Relaxed structures: P-3m1 Sc2C(0001) on Fm-3m Pt(111)

9 cells of Sc2C(0001) on 13 of Pt(111), with [1-210] along [3-41]; the film is strained by +0.7% and +0.7% in the plane and +0.2% along its normal. The learned potential PET-MAD placed the film on the substrate, for up to three pairs of terminations. DFT then relaxed up to 6 Å on each side of the interface, with the rest of the substrate held and the rest of the film rigid, and the same atoms of each slab alone.

The interface (27 C, 78 Pt and 54 Sc atoms), relaxed in r2SCAN+rVV10:
159
Lattice="-2.7828 9.6397 0 -6.9569 -7.2298 0 0 0 40.32" pbc="T T F"
Pt -6.955 -4.012 6.524
Pt -4.172 -4.012 6.524
Pt -8.346 -1.602 6.524
Pt -5.564 -1.602 6.524
Pt -2.781 -1.602 6.524
Pt -6.955 0.808 6.524
Pt -4.172 0.808 6.524
Pt -1.389 0.808 6.524
Pt -8.346 3.218 6.524
Pt -5.564 3.218 6.524
Pt -2.781 3.218 6.524
Pt -4.172 5.628 6.524
Pt -2.781 8.038 6.524
Pt -6.956 -5.623 8.816
Pt -5.565 -3.213 8.816
Pt -6.956 -0.803 8.816
Pt -4.173 -0.803 8.816
Pt -1.391 -0.803 8.816
Pt -8.347 1.607 8.816
Pt -5.565 1.607 8.816
Pt -2.782 1.607 8.816
Pt -6.956 4.017 8.816
Pt -4.173 4.017 8.816
Pt -1.39 4.017 8.816
Pt -5.565 6.427 8.816
Pt -2.782 6.427 8.816
Pt -5.566 -4.82 11.067
Pt -6.957 -2.41 11.067
Pt -4.174 -2.41 11.067
Pt -8.348 0 11.067
Pt -5.566 0 11.067
Pt -2.783 0 11.067
Pt 0 0 11.067
Pt -6.957 2.41 11.067
Pt -4.174 2.41 11.067
Pt -1.391 2.41 11.067
Pt -5.566 4.82 11.067
Pt -2.783 4.82 11.067
Pt -4.174 7.23 11.067
Pt -6.941 -4.016 13.307
Pt -4.158 -4.001 13.316
Pt -8.357 -1.604 13.282
Pt -5.545 -1.585 13.282
Pt -2.773 -1.58 13.327
Pt -6.966 0.836 13.282
Pt -4.167 0.848 13.31
Pt -1.389 0.824 13.34
Pt -8.352 3.23 13.326
Pt -5.574 3.246 13.316
Pt -2.785 3.228 13.328
Pt -4.185 5.631 13.321
Pt -2.801 8.046 13.311
Pt -5.512 -3.187 15.547
Pt -6.968 -0.763 15.464
Pt -6.948 -5.606 15.647
Pt -1.413 -0.76 15.647
Pt -4.159 -0.713 15.557
Pt -8.398 1.639 15.57
Pt -5.597 1.701 15.557
Pt -2.772 1.667 15.646
Pt -4.185 4.043 15.631
Pt -1.37 4.014 15.555
Pt -6.97 4.057 15.633
Pt -2.829 6.417 15.558
Pt -5.565 6.471 15.627
Pt -6.879 -2.349 17.731
Pt -5.646 0.085 17.745
Pt -8.381 -0.075 17.768
Pt -4.141 -2.255 17.939
Pt -5.457 -4.727 18.021
Pt -2.857 0.154 18.034
Pt -7.088 2.408 17.98
Pt -1.235 2.447 18.044
Pt -4.278 2.478 18.017
Pt -2.708 4.731 17.956
Pt -5.553 4.851 18.041
Pt -4.182 7.17 18.019
Pt -2.843 9.554 18.046
Sc -6.492 -5.823 20.222
Sc -4.154 -3.477 20.237
Sc -7.477 -2.657 20.199
Sc -1.817 -0.989 20.222
Sc -4.987 -0.232 20.199
Sc -8.325 0.705 20.204
Sc -2.757 2.198 20.216
Sc -5.957 3.041 20.244
Sc -3.734 5.465 20.238
C -6.931 -0.734 21.453
C -6.032 -3.941 21.551
C -3.675 -1.566 21.554
C -1.372 0.871 21.592
C -4.609 1.651 21.556
C -7.846 2.501 21.568
C -2.323 4.091 21.556
C -5.542 4.888 21.599
C -3.203 7.317 21.557
Sc -5.559 -2.07 22.647
Sc -3.218 0.323 22.699
Sc -6.46 1.123 22.657
Sc -0.919 2.751 22.696
Sc -4.145 3.541 22.708
Sc -7.41 4.36 22.71
Sc -1.817 5.978 22.652
Sc -5.068 6.774 22.707
Sc -2.751 9.186 22.703
Sc -6.455 -5.814 25.955
Sc -4.136 -3.404 25.955
Sc -7.382 -2.601 25.955
Sc -1.817 -0.994 25.955
Sc -5.063 -0.191 25.955
Sc -8.31 0.612 25.955
Sc -2.744 2.219 25.955
Sc -5.991 3.022 25.955
Sc -3.672 5.432 25.955
C -5.989 -3.94 27.187
C -3.67 -1.53 27.187
C -6.917 -0.727 27.187
C -1.351 0.88 27.187
C -4.598 1.683 27.187
C -7.844 2.487 27.187
C -2.279 4.093 27.187
C -5.525 4.897 27.187
C -3.206 7.306 27.187
Sc -5.525 -2.066 28.415
Sc -3.206 0.344 28.415
Sc -6.453 1.147 28.415
Sc -0.887 2.753 28.415
Sc -4.134 3.557 28.415
Sc -7.38 4.36 28.415
Sc -1.815 5.967 28.415
Sc -5.062 6.77 28.415
Sc -2.743 9.18 28.415
Sc -6.447 -5.809 31.43
Sc -4.128 -3.399 31.43
Sc -7.375 -2.595 31.43
Sc -1.809 -0.989 31.43
Sc -5.056 -0.186 31.43
Sc -8.302 0.618 31.43
Sc -2.737 2.224 31.43
Sc -5.983 3.028 31.43
Sc -3.664 5.438 31.43
C -5.983 -3.937 32.696
C -3.664 -1.527 32.696
C -6.911 -0.724 32.696
C -1.345 0.883 32.696
C -4.592 1.686 32.696
C -7.838 2.489 32.696
C -2.273 4.096 32.696
C -5.519 4.899 32.696
C -3.2 7.309 32.696
Sc -5.518 -2.063 33.849
Sc -3.199 0.347 33.849
Sc -6.445 1.15 33.849
Sc -0.88 2.757 33.849
Sc -4.126 3.56 33.849
Sc -7.373 4.364 33.849
Sc -1.807 5.97 33.849
Sc -5.054 6.773 33.849
Sc -2.735 9.183 33.849

The strained slab of P-3m1 Sc2C(0001) alone (27 C and 54 Sc atoms), relaxed in r2SCAN+rVV10:
81
Lattice="-2.7828 9.6397 0 -6.9569 -7.2298 0 0 0 26.88" pbc="T T F"
Sc -6.457 -5.836 6.707
Sc -4.138 -3.426 6.707
Sc -7.384 -2.622 6.707
Sc -1.819 -1.016 6.707
Sc -5.065 -0.212 6.707
Sc -8.312 0.591 6.707
Sc -2.746 2.197 6.707
Sc -5.993 3.001 6.707
Sc -3.674 5.411 6.707
C -5.991 -3.955 7.789
C -3.672 -1.545 7.789
C -6.919 -0.742 7.789
C -1.353 0.865 7.789
C -4.6 1.668 7.789
C -7.847 2.471 7.789
C -2.281 4.078 7.789
C -5.528 4.881 7.789
C -3.209 7.291 7.789
Sc -5.528 -2.084 9.111
Sc -3.209 0.326 9.111
Sc -6.456 1.129 9.111
Sc -0.89 2.736 9.111
Sc -4.137 3.539 9.111
Sc -7.383 4.342 9.111
Sc -1.818 5.949 9.111
Sc -5.065 6.752 9.111
Sc -2.746 9.162 9.111
Sc -6.463 -5.836 12.215
Sc -4.144 -3.426 12.215
Sc -7.391 -2.622 12.215
Sc -1.825 -1.016 12.215
Sc -5.072 -0.212 12.215
Sc -8.318 0.591 12.215
Sc -2.753 2.197 12.215
Sc -5.999 3.001 12.215
Sc -3.68 5.411 12.215
C -5.998 -3.961 13.447
C -3.679 -1.552 13.447
C -6.925 -0.748 13.447
C -1.36 0.859 13.447
C -4.606 1.662 13.447
C -7.853 2.465 13.447
C -2.287 4.072 13.447
C -5.534 4.875 13.447
C -3.215 7.285 13.447
Sc -5.534 -2.088 14.675
Sc -3.215 0.322 14.675
Sc -6.461 1.125 14.675
Sc -0.896 2.732 14.675
Sc -4.142 3.535 14.675
Sc -7.389 4.339 14.675
Sc -1.823 5.945 14.675
Sc -5.07 6.749 14.675
Sc -2.751 9.158 14.675
Sc -6.455 -5.83 17.689
Sc -4.136 -3.42 17.689
Sc -7.383 -2.617 17.689
Sc -1.818 -1.01 17.689
Sc -5.064 -0.207 17.689
Sc -8.311 0.596 17.689
Sc -2.745 2.203 17.689
Sc -5.992 3.006 17.689
Sc -3.673 5.416 17.689
C -5.991 -3.959 18.955
C -3.672 -1.549 18.955
C -6.919 -0.745 18.955
C -1.353 0.861 18.955
C -4.6 1.665 18.955
C -7.846 2.468 18.955
C -2.281 4.075 18.955
C -5.528 4.878 18.955
C -3.209 7.288 18.955
Sc -5.526 -2.084 20.108
Sc -3.207 0.326 20.108
Sc -6.454 1.129 20.108
Sc -0.888 2.735 20.108
Sc -4.135 3.539 20.108
Sc -7.381 4.342 20.108
Sc -1.816 5.949 20.108
Sc -5.062 6.752 20.108
Sc -2.743 9.162 20.108
